Relaxed structures from a DFT study of interstitial H near the interface of amorphous HfO2 on monolayer WS2

They can include metastable forms and reference structures, such as a clean host or a free molecule. Learned potentials proposed many of the starting structures, and made any amorphous part.

A periodic cell (H9Hf46O96S32W16, charge -1), relaxed in r2SCAN+rVV10:
199
Lattice="12.6808 0 0 0 10.9819 0 0 0 19.6542" pbc="T T T"
S 7.684 1.439 1.301
S 10.924 6.897 1.45
S 1.416 1.439 1.515
S 4.566 1.444 1.536
S 2.989 4.176 1.549
S 6.163 4.175 1.524
S 9.329 4.155 1.508
S 12.505 4.156 1.514
S 1.42 6.909 1.505
S 7.737 6.946 1.474
S 4.558 6.951 1.537
S 3.012 9.685 1.508
S 6.154 9.715 1.529
S 9.366 9.741 1.496
S 12.552 9.668 1.469
S 10.903 1.411 1.551
W 9.134 0.646 3.048
W 9.317 6.036 3.033
W 10.984 8.724 3.012
W 7.755 8.774 3.035
W 2.972 0.515 3.093
W 12.541 0.475 3.071
W 6.248 0.597 3.072
W 7.742 3.139 3.051
W 1.401 3.26 3.105
W 4.577 3.272 3.097
W 10.914 3.263 3.087
W 2.997 6.009 3.096
W 6.175 6.046 3.064
W 12.496 6.001 3.057
W 1.429 8.745 3.055
W 4.569 8.774 3.09
S 9.365 9.703 4.529
S 4.588 1.433 4.645
S 10.863 1.389 4.627
S 6.2 4.189 4.615
S 9.301 4.187 4.618
S 12.485 4.19 4.646
S 1.402 6.921 4.635
S 4.598 6.936 4.648
S 10.897 6.923 4.596
S 7.763 6.965 4.608
S 12.528 9.631 4.6
S 6.191 9.7 4.631
S 1.382 1.419 4.653
S 3.004 4.184 4.673
S 2.99 9.663 4.651
S 7.701 1.473 4.799
H 8.975 10.087 6.67
H 11.401 7.424 6.82
H 8.956 3.367 7.165
O 2.483 2.035 7.287
O 11.902 10.656 7.324
O 12.023 2.567 7.415
H 6.286 5.41 7.393
O 12.172 7.497 7.402
O 9.15 10.704 7.394
Hf 10.689 1.174 7.505
O 6.684 6.274 7.587
O 1.567 4.74 7.656
O 3.623 6.595 7.657
O 5.315 3.846 7.821
O 4.292 9.763 7.87
O 8.913 2.814 7.967
O 1.896 9.749 8.029
O 5.152 1.066 8.31
Hf 3.578 4.701 8.268
Hf 3.088 0.501 8.355
Hf 1.019 2.832 8.379
O 11.017 4.959 8.409
Hf 12.639 9.271 8.443
O 7.544 8.934 8.527
Hf 0.096 5.809 8.597
Hf 6.579 2.563 8.667
Hf 3.243 8.186 8.676
Hf 5.968 10.178 8.876
O 1.292 7.478 9.13
O 7.485 0.643 9.286
O 1.031 1.09 9.339
Hf 7.182 7.001 9.288
O 10.417 0.725 9.445
Hf 9.089 10.03 9.423
O 9.096 6.397 9.462
O 10.697 8.819 9.466
O 2.986 3.178 9.613
O 7.452 4.381 9.603
Hf 9.586 4.366 9.637
O 5.276 8.043 9.616
O 0.624 4.241 9.98
O 3.659 5.554 10.166
O 3.155 0.174 10.368
O 0.43 9.675 10.414
O 12.157 6.521 10.484
O 5.947 2.507 10.553
O 11.116 3.167 10.626
O 3.045 8.278 10.82
O 5.779 10.535 10.818
O 8.422 8.507 10.895
Hf 10.188 7.326 10.977
O 8.547 2.625 11.058
O 6.485 6.195 11.138
Hf 1.158 0.5 11.222
Hf 0.864 7.899 11.221
Hf 10.289 1.538 11.338
Hf 4.602 6.934 11.332
Hf 2.872 4.009 11.432
O 10.228 5.309 11.426
O 8.864 10.894 11.355
Hf 7.089 1.035 11.459
Hf 6.819 4.133 11.583
Hf 12.168 4.662 11.667
Hf 4.025 10.157 11.89
O 1.474 5.476 12.006
O 1.743 2.306 12.123
O 12.027 0.734 12.245
O 11.614 8.234 12.188
O 4.838 4.247 12.283
O 5.227 8.572 12.523
O 2.068 10.241 12.543
Hf 8.236 9.266 12.799
O 9.261 7.369 13.037
O 4.538 0.577 13.114
O 6.84 2.405 13.092
O 8.175 4.642 13.07
O 1.494 7.896 13.089
O 3.733 6.54 13.177
O 7.13 10.856 13.234
O 9.789 1.658 13.354
O 12.268 3.571 13.427
O 9.933 9.805 13.584
O 2.74 4.036 13.699
O 12.169 6.146 13.688
Hf 1.776 6.085 14.032
Hf 11.037 7.919 14.115
Hf 11.167 0.327 14.157
Hf 1.301 2.613 14.16
O 6 5.936 14.206
Hf 8.498 2.978 14.341
Hf 4.61 4.465 14.44
Hf 8.03 6.252 14.412
Hf 5.009 7.735 14.37
O 7.163 8.286 14.428
Hf 1.604 9.458 14.425
Hf 5.9 0.874 14.509
O 12.24 9.56 14.619
O 1.726 0.572 14.688
O 3.553 9.105 14.893
O 4.782 2.511 15.134
Hf 11.541 4.79 15.196
O 9.963 6.144 15.175
O 12.445 1.716 15.436
O 0.916 4.585 15.367
O 1.379 7.55 15.432
O 10.185 3.237 15.504
O 7.79 4.498 15.541
O 3.426 5.832 15.502
O 7.532 1.753 15.639
O 5.718 10.276 15.731
O 10.322 0.442 15.925
O 9.772 8.703 15.944
O 2.267 2.642 16.131
O 11.941 6.633 16.386
O 5.233 7.772 16.396
O 7.825 6.88 16.492
O 5.267 4.499 16.608
Hf 7.087 8.847 16.641
Hf 1.368 0.78 16.717
O 1.602 9.724 16.684
Hf 3.926 9.531 16.895
Hf 11.184 2.148 17.065
Hf 4.242 2.56 17.11
Hf 10.107 7.097 17.15
O 11.796 4.138 17.192
O 8.044 10.525 17.239
O 3.364 0.566 17.27
Hf 1.21 4.032 17.333
Hf 0.787 7.769 17.275
Hf 7.185 5.056 17.368
Hf 3.793 6.044 17.474
Hf 10.105 10.148 17.453
O 12.081 0.117 17.719
Hf 7.686 1.552 17.665
O 3.036 7.951 17.814
O 1.574 5.976 17.859
O 5.736 1.651 17.965
O 0.528 2.231 18.005
O 11.498 8.498 17.955
O 3.214 4.07 18.066
O 9.741 1.276 18.205
O 7.861 3.439 18.16
O 5.654 9.337 18.185
O 9.128 5.662 18.273
O 8.822 8.46 18.283
O 5.653 6.053 18.523
H 12.303 0.192 18.662
H 9.476 4.954 18.832
H 5.875 10.032 18.821
H 5.798 6.696 19.231
H 8.681 8.328 19.231

A periodic cell (H9Hf46O96S32W16, charge +1), relaxed in HSE06+D3(BJ):
199
Lattice="12.6808 0 0 0 10.9819 0 0 0 19.6542" pbc="T T T"
S 5.938 4.033 1.548
S 1.196 6.786 1.548
S 7.531 6.793 1.545
S 10.71 6.782 1.544
S 1.178 1.284 1.617
S 4.348 1.291 1.568
S 7.527 1.293 1.558
S 10.709 1.299 1.597
S 2.764 4.026 1.575
S 9.13 4.031 1.562
S 12.299 4.029 1.568
S 4.347 6.794 1.561
S 2.782 9.544 1.56
S 5.939 9.539 1.573
S 12.294 9.546 1.552
S 9.112 9.553 1.593
W 2.778 0.376 3.135
W 5.94 0.383 3.118
W 9.104 0.393 3.127
W 12.284 0.364 3.143
W 1.191 3.125 3.146
W 4.361 3.123 3.114
W 7.527 3.128 3.098
W 10.711 3.139 3.13
W 2.777 5.868 3.107
W 5.946 5.871 3.093
W 9.114 5.875 3.092
W 12.296 5.872 3.101
W 1.197 8.614 3.099
W 4.359 8.618 3.114
W 7.517 8.61 3.108
W 10.719 8.609 3.096
S 5.95 4.05 4.647
S 7.529 6.782 4.646
S 10.696 6.78 4.639
S 9.116 9.505 4.629
S 1.184 1.281 4.686
S 4.364 1.298 4.676
S 7.513 1.31 4.668
S 10.686 1.302 4.676
S 2.793 4.049 4.673
S 9.105 4.056 4.656
S 12.291 4.068 4.675
S 1.201 6.785 4.654
S 4.369 6.78 4.651
S 2.774 9.516 4.669
S 5.944 9.529 4.672
S 12.299 9.499 4.651
H 9.013 10.127 6.701
H 11.266 7.454 6.985
H 9.013 3.417 7.146
O 2.493 2.068 7.231
O 12.055 2.594 7.345
O 11.899 10.689 7.276
O 12.14 7.543 7.373
O 9.155 10.797 7.373
H 6.296 5.444 7.46
Hf 10.72 1.217 7.557
O 1.603 4.792 7.63
O 6.728 6.306 7.566
O 3.638 6.643 7.666
O 5.334 3.913 7.819
O 4.31 9.832 7.824
O 8.953 2.836 7.918
O 1.91 9.813 7.966
Hf 3.101 0.557 8.324
O 5.179 1.122 8.268
Hf 1.042 2.885 8.337
Hf 3.6 4.753 8.307
O 11.021 5.037 8.341
Hf 12.657 9.319 8.412
O 7.571 9.005 8.492
Hf 0.116 5.856 8.575
Hf 3.253 8.263 8.628
Hf 6.595 2.62 8.667
Hf 5.982 10.24 8.848
O 1.296 7.556 9.07
O 7.5 0.699 9.271
O 1.065 1.148 9.304
Hf 7.216 7.076 9.256
O 9.118 6.454 9.438
O 10.714 8.862 9.423
Hf 9.108 10.077 9.419
O 10.462 0.739 9.457
O 2.972 3.233 9.607
O 7.508 4.397 9.574
Hf 9.63 4.435 9.601
O 5.31 8.115 9.565
O 0.566 4.278 9.893
O 3.723 5.556 10.197
O 3.178 0.207 10.334
O 0.453 9.74 10.366
O 5.967 2.565 10.537
O 12.228 6.564 10.471
O 11.112 3.213 10.595
O 3.074 8.322 10.751
O 5.795 10.578 10.787
Hf 10.237 7.371 10.937
O 8.465 8.554 10.867
O 8.553 2.661 11.063
O 6.503 6.234 11.071
Hf 1.195 0.556 11.189
Hf 0.904 7.981 11.183
Hf 10.299 1.594 11.327
Hf 4.64 7.012 11.275
O 8.877 10.946 11.332
Hf 7.101 1.082 11.434
O 10.286 5.366 11.378
Hf 2.991 4.005 11.48
Hf 6.873 4.185 11.562
Hf 12.22 4.682 11.633
Hf 4.052 10.212 11.867
O 1.528 5.408 11.997
O 1.82 2.323 12.121
O 11.669 8.276 12.132
O 12.055 0.799 12.191
O 4.925 4.226 12.314
O 5.226 8.611 12.512
O 2.085 10.252 12.491
Hf 8.279 9.318 12.769
O 8.232 4.707 13.046
O 9.309 7.419 13.008
O 1.563 7.892 13.042
O 4.567 0.659 13.056
O 6.883 2.454 13.077
O 3.796 6.525 13.1
O 7.148 10.891 13.189
O 9.851 1.745 13.329
O 12.362 3.635 13.414
O 9.979 9.854 13.521
O 2.825 4.046 13.723
O 12.233 6.19 13.738
Hf 1.833 6.091 13.989
Hf 11.074 8 14.049
Hf 11.235 0.381 14.097
Hf 1.359 2.626 14.156
O 6.097 5.973 14.164
Hf 8.551 3.051 14.268
Hf 5.025 7.711 14.331
Hf 5.925 0.926 14.447
Hf 4.699 4.502 14.447
Hf 8.122 6.317 14.422
O 7.219 8.331 14.411
Hf 1.638 9.471 14.383
O 12.292 9.638 14.52
O 1.754 0.567 14.667
O 3.576 9.077 14.85
O 4.834 2.539 15.178
Hf 11.666 4.849 15.232
O 10.107 6.258 15.183
O 12.465 1.748 15.362
O 1.021 4.62 15.389
O 3.53 5.946 15.434
O 1.275 7.547 15.391
O 10.243 3.369 15.457
O 7.924 4.579 15.523
O 7.57 1.807 15.562
O 5.74 10.323 15.668
O 10.221 0.498 15.789
O 10.068 8.727 15.903
O 2.268 2.611 16.125
O 5.274 7.791 16.372
O 5.406 4.624 16.539
O 7.933 6.987 16.525
Hf 7.083 8.912 16.552
O 1.665 9.713 16.63
Hf 1.324 0.734 16.705
O 12.048 6.314 16.753
Hf 3.947 9.542 16.835
Hf 11.033 2.099 16.912
Hf 4.252 2.44 17.116
O 3.412 0.526 17.222
Hf 10.264 7.142 17.166
O 8.142 10.467 17.176
O 12.06 3.768 17.32
Hf 7.29 5.082 17.345
Hf 0.931 7.734 17.282
Hf 1.377 4.058 17.352
Hf 3.956 6.07 17.423
Hf 10.347 10.196 17.375
Hf 7.715 1.51 17.528
O 12.124 0.4 17.557
O 3.1 7.975 17.802
O 11.779 8.572 17.848
O 1.809 5.945 17.868
O 5.797 1.575 17.983
O 3.419 4.075 17.992
O 7.891 3.403 18.09
O 5.686 9.439 18.135
O 9.71 1.243 18.179
O 9.251 5.655 18.242
O 1.376 2.164 18.349
O 9.23 8.558 18.376
O 5.779 6.096 18.551
H 5.867 10.281 18.565
H 9.622 4.906 18.711
H 0.946 1.917 19.172
H 5.968 6.817 19.154
H 9.178 8.487 19.33

A periodic cell (H9Hf46O96S32W16, charge +1), relaxed in HSE06+D3(BJ):
199
Lattice="12.6808 0 0 0 10.9819 0 0 0 19.6542" pbc="T T T"
S 4.328 1.383 1.549
S 5.918 4.122 1.541
S 1.172 6.862 1.535
S 7.508 6.88 1.539
S 10.679 6.858 1.545
S 2.757 9.629 1.536
S 12.264 9.63 1.538
S 1.164 1.383 1.554
S 7.505 1.383 1.552
S 10.677 1.391 1.584
S 2.743 4.118 1.559
S 9.104 4.12 1.563
S 12.266 4.119 1.555
S 4.325 6.88 1.551
S 5.916 9.629 1.562
S 9.075 9.649 1.584
W 2.746 0.469 3.104
W 5.914 0.473 3.106
W 9.078 0.48 3.122
W 12.27 0.463 3.107
W 1.166 3.207 3.116
W 4.337 3.211 3.099
W 7.502 3.216 3.096
W 10.686 3.225 3.124
W 2.753 5.955 3.096
W 5.921 5.96 3.086
W 9.086 5.961 3.094
W 12.271 5.957 3.095
W 1.175 8.696 3.076
W 4.332 8.708 3.098
W 7.49 8.7 3.101
W 10.684 8.696 3.08
S 5.919 4.138 4.64
S 1.179 6.876 4.641
S 4.341 6.873 4.64
S 7.499 6.872 4.641
S 10.672 6.872 4.632
S 2.744 9.612 4.644
S 9.09 9.592 4.62
S 12.276 9.593 4.618
S 1.161 1.37 4.658
S 4.331 1.384 4.655
S 7.486 1.396 4.663
S 10.674 1.381 4.663
S 2.764 4.131 4.655
S 9.082 4.14 4.656
S 12.274 4.148 4.662
S 5.913 9.62 4.66
H 9.014 10.121 6.709
H 11.277 7.447 6.953
H 8.999 3.407 7.148
O 2.502 2.059 7.229
O 12.05 2.587 7.342
O 11.892 10.687 7.269
O 12.143 7.538 7.358
O 9.155 10.785 7.388
H 6.315 5.426 7.462
Hf 10.714 1.213 7.561
O 1.61 4.783 7.626
O 6.755 6.283 7.572
O 3.649 6.621 7.683
O 5.349 3.893 7.829
O 4.321 9.823 7.832
O 8.944 2.825 7.92
O 1.914 9.811 7.96
Hf 3.113 0.553 8.325
O 5.198 1.108 8.277
Hf 1.04 2.876 8.327
Hf 3.609 4.728 8.307
O 11.02 5.032 8.33
Hf 12.657 9.313 8.392
O 7.588 8.983 8.51
Hf 0.118 5.846 8.567
Hf 3.251 8.256 8.616
Hf 6.611 2.605 8.679
Hf 5.999 10.221 8.851
O 1.291 7.553 9.057
O 7.518 0.679 9.291
O 1.065 1.145 9.305
Hf 7.235 7.048 9.267
O 10.731 8.844 9.429
Hf 9.129 10.055 9.431
O 10.47 0.729 9.464
O 9.136 6.444 9.452
O 2.973 3.203 9.605
O 7.521 4.391 9.59
Hf 9.645 4.425 9.602
O 5.325 8.091 9.561
O 0.551 4.267 9.866
O 3.763 5.505 10.205
O 3.18 0.198 10.334
O 0.444 9.744 10.35
O 12.238 6.553 10.478
O 5.987 2.547 10.554
O 11.122 3.197 10.595
O 3.079 8.306 10.725
O 5.808 10.557 10.789
O 8.487 8.535 10.885
Hf 10.255 7.352 10.964
O 8.566 2.643 11.067
O 6.517 6.217 11.096
Hf 1.188 0.54 11.184
Hf 4.647 6.999 11.249
Hf 0.893 7.991 11.164
Hf 10.321 1.581 11.342
Hf 7.126 1.059 11.441
O 10.291 5.345 11.384
O 8.909 10.92 11.356
Hf 3.035 3.951 11.483
Hf 6.907 4.159 11.581
Hf 12.236 4.666 11.63
Hf 4.063 10.208 11.862
O 1.564 5.327 11.974
O 1.834 2.286 12.123
O 12.059 0.774 12.229
O 11.669 8.283 12.156
O 4.964 4.183 12.342
O 5.212 8.586 12.508
O 2.091 10.226 12.473
Hf 8.311 9.299 12.781
O 4.579 0.671 13.033
O 9.332 7.399 13.034
O 1.588 7.85 12.993
O 6.92 2.428 13.096
O 8.25 4.685 13.096
O 3.809 6.477 13.088
O 7.151 10.856 13.194
O 9.846 1.722 13.331
O 12.357 3.591 13.395
O 12.243 6.16 13.642
O 9.971 9.813 13.63
O 2.852 3.989 13.723
Hf 1.859 6.034 13.949
Hf 11.215 0.362 14.146
Hf 1.365 2.586 14.146
Hf 11.134 7.953 14.104
O 6.099 5.947 14.216
Hf 8.595 3.03 14.337
Hf 5.002 7.675 14.309
Hf 1.667 9.428 14.349
Hf 5.938 0.943 14.423
Hf 8.124 6.303 14.424
O 7.219 8.322 14.406
Hf 4.718 4.45 14.45
O 12.33 9.605 14.521
O 1.744 0.52 14.683
O 3.626 9.121 14.828
O 4.83 2.509 15.186
Hf 11.644 4.842 15.17
O 10.052 6.235 15.201
O 1.012 4.567 15.341
O 1.491 7.51 15.32
O 12.469 1.726 15.37
O 3.559 5.867 15.443
O 10.267 3.336 15.47
O 7.55 1.822 15.606
O 7.918 4.598 15.586
O 5.716 10.39 15.696
O 10.15 0.634 15.791
O 10.228 8.768 16.037
O 2.282 2.549 16.126
O 5.292 7.818 16.329
O 12.075 6.651 16.363
Hf 7.004 8.947 16.496
O 5.38 4.546 16.622
O 7.978 7.089 16.626
Hf 1.284 0.682 16.713
O 1.709 9.636 16.655
Hf 3.928 9.522 16.838
Hf 11.256 2.163 17.015
Hf 4.255 2.388 17.129
O 11.9 4.139 17.166
Hf 10.293 7.125 17.199
Hf 1.097 7.645 17.221
O 3.341 0.512 17.331
Hf 1.29 3.941 17.297
O 8.064 10.451 17.347
O 12.059 0.061 17.428
Hf 7.277 5.126 17.387
Hf 3.922 5.914 17.443
Hf 10.18 10.354 17.356
Hf 7.727 1.59 17.572
O 1.789 5.852 17.826
O 3.167 7.87 17.776
O 5.804 1.541 18
O 0.537 2.188 17.991
O 3.326 3.938 18.047
O 5.651 9.414 18.14
O 9.75 1.368 18.168
O 7.789 3.458 18.197
O 9.244 5.663 18.264
O 12.04 8.007 18.329
O 5.731 6.134 18.547
O 9.664 8.637 18.578
H 5.851 10.26 18.557
H 9.607 4.917 18.746
H 5.853 6.935 19.062
H 11.914 8.498 19.145
H 8.854 8.613 19.086

A periodic cell (H9Hf46O96S32W16, net moment 1 μB), relaxed in HSE06+D3(BJ):
199
Lattice="12.6808 0 0 0 10.9819 0 0 0 19.6542" pbc="T T T"
H 10.316 10.28 0.445
S 9.418 9.727 1.391
S 1.394 1.408 1.541
S 7.693 1.41 1.514
S 10.917 1.432 1.536
S 9.313 4.143 1.527
S 12.497 4.143 1.532
S 6.119 4.152 1.539
S 1.4 6.892 1.529
S 7.701 6.913 1.537
S 10.9 6.871 1.491
S 2.987 9.653 1.544
S 12.525 9.655 1.496
S 4.539 1.406 1.553
S 2.965 4.148 1.567
S 4.535 6.912 1.579
S 6.135 9.637 1.573
W 9.308 0.504 3.041
W 10.919 8.728 3.008
W 2.96 0.492 3.108
W 6.133 0.49 3.096
W 12.488 0.484 3.078
W 1.381 3.23 3.108
W 4.551 3.234 3.107
W 7.717 3.237 3.068
W 10.902 3.25 3.088
W 2.963 5.979 3.11
W 6.132 5.977 3.099
W 9.3 5.988 3.055
W 12.485 5.982 3.066
W 1.393 8.724 3.073
W 4.546 8.735 3.122
W 7.68 8.702 3.139
S 9.331 9.626 4.548
S 1.359 1.391 4.645
S 7.727 1.411 4.619
S 10.871 1.397 4.617
S 6.147 4.145 4.641
S 9.302 4.164 4.62
S 12.476 4.171 4.639
S 1.372 6.901 4.638
S 10.881 6.908 4.579
S 12.475 9.618 4.593
S 4.551 1.404 4.656
S 2.97 4.149 4.664
S 4.553 6.891 4.66
S 7.726 6.872 4.651
S 2.947 9.639 4.656
S 6.126 9.653 4.682
H 9.059 10.11 6.686
H 11.259 7.441 6.96
O 2.466 2.044 7.249
H 8.996 3.413 7.161
O 11.861 10.661 7.278
O 12.033 2.578 7.354
O 12.121 7.523 7.374
O 9.122 10.787 7.364
H 6.273 5.437 7.463
Hf 10.698 1.201 7.566
O 1.571 4.772 7.637
O 6.699 6.301 7.577
O 3.607 6.626 7.665
O 5.302 3.891 7.82
O 4.277 9.803 7.847
O 8.925 2.82 7.923
O 1.878 9.785 7.978
Hf 3.066 0.528 8.34
O 5.143 1.1 8.279
Hf 3.57 4.738 8.307
Hf 1.018 2.865 8.356
O 10.979 5.014 8.358
Hf 12.624 9.295 8.422
O 7.534 8.984 8.508
Hf 0.076 5.831 8.587
Hf 6.559 2.6 8.682
Hf 3.222 8.232 8.653
Hf 5.949 10.222 8.866
O 1.262 7.529 9.082
O 7.471 0.681 9.269
O 1.028 1.126 9.319
Hf 7.175 7.055 9.282
O 10.676 8.844 9.425
Hf 9.074 10.059 9.424
O 10.437 0.722 9.46
O 9.075 6.432 9.457
O 2.939 3.217 9.609
O 7.462 4.383 9.587
Hf 9.588 4.41 9.626
O 5.269 8.087 9.593
O 0.534 4.263 9.905
O 3.691 5.543 10.197
O 3.142 0.183 10.344
O 0.417 9.715 10.376
O 5.928 2.542 10.548
O 12.176 6.551 10.473
O 11.08 3.196 10.608
O 3.034 8.29 10.775
O 5.764 10.569 10.798
O 8.428 8.541 10.876
Hf 10.193 7.353 10.958
O 8.528 2.643 11.053
O 6.466 6.218 11.101
Hf 1.151 0.53 11.211
Hf 0.856 7.953 11.198
Hf 10.281 1.57 11.345
Hf 4.594 6.98 11.317
O 8.852 10.927 11.334
O 10.239 5.346 11.395
Hf 7.08 1.066 11.451
Hf 2.942 3.99 11.483
Hf 6.83 4.158 11.583
Hf 12.178 4.675 11.653
Hf 4.018 10.196 11.882
O 1.499 5.406 11.99
O 1.783 2.302 12.122
O 11.618 8.264 12.148
O 12.024 0.771 12.22
O 4.878 4.239 12.32
O 5.198 8.601 12.514
O 2.053 10.238 12.507
Hf 8.255 9.3 12.788
O 9.266 7.401 13.015
O 4.534 0.635 13.07
O 6.849 2.432 13.069
O 8.177 4.684 13.064
O 1.506 7.88 13.051
O 3.753 6.54 13.161
O 7.118 10.873 13.2
O 9.799 1.701 13.325
O 12.299 3.589 13.389
O 9.946 9.835 13.547
O 2.78 4.026 13.71
O 12.184 6.159 13.678
Hf 1.781 6.072 14.007
Hf 11.047 7.949 14.076
Hf 11.176 0.368 14.157
Hf 1.318 2.602 14.164
O 6.018 5.963 14.222
Hf 8.531 3.027 14.308
Hf 8.05 6.294 14.424
Hf 5.015 7.749 14.358
O 7.176 8.321 14.416
Hf 1.6 9.449 14.404
Hf 5.894 0.902 14.469
Hf 4.636 4.479 14.47
O 12.245 9.591 14.562
O 1.696 0.541 14.691
O 3.553 9.102 14.864
O 4.787 2.512 15.165
Hf 11.564 4.79 15.194
O 9.996 6.187 15.159
O 0.938 4.563 15.344
O 12.437 1.768 15.369
O 1.35 7.536 15.396
O 10.183 3.285 15.477
O 7.812 4.543 15.539
O 3.435 5.84 15.495
O 7.52 1.8 15.562
O 5.704 10.31 15.694
O 10.182 0.549 15.831
O 9.938 8.712 15.901
O 2.259 2.593 16.131
O 5.236 7.814 16.388
O 11.982 6.537 16.456
O 7.843 6.945 16.503
O 5.282 4.519 16.623
Hf 7.062 8.908 16.611
Hf 1.28 0.725 16.736
O 1.643 9.674 16.664
Hf 3.889 9.511 16.873
Hf 11.22 2.093 17.056
Hf 4.229 2.461 17.123
Hf 10.17 7.119 17.135
O 11.828 4.082 17.178
O 8.077 10.527 17.189
O 3.336 0.537 17.324
Hf 1.222 3.985 17.313
Hf 0.827 7.726 17.265
O 12.064 0.134 17.43
Hf 7.196 5.08 17.355
Hf 10.258 10.187 17.361
Hf 7.742 1.563 17.529
Hf 3.797 5.989 17.469
O 3.057 7.914 17.826
O 5.799 1.583 17.946
O 1.631 5.923 17.871
O 0.546 2.215 18.032
O 11.608 8.465 17.955
O 3.243 4 18.067
O 9.739 1.282 18.213
O 7.825 3.446 18.16
O 5.642 9.453 18.17
O 9.157 5.676 18.262
O 8.966 8.519 18.291
O 5.659 6.083 18.547
H 5.827 10.322 18.544
H 9.524 4.891 18.675
H 5.814 6.846 19.108
H 8.796 8.303 19.21
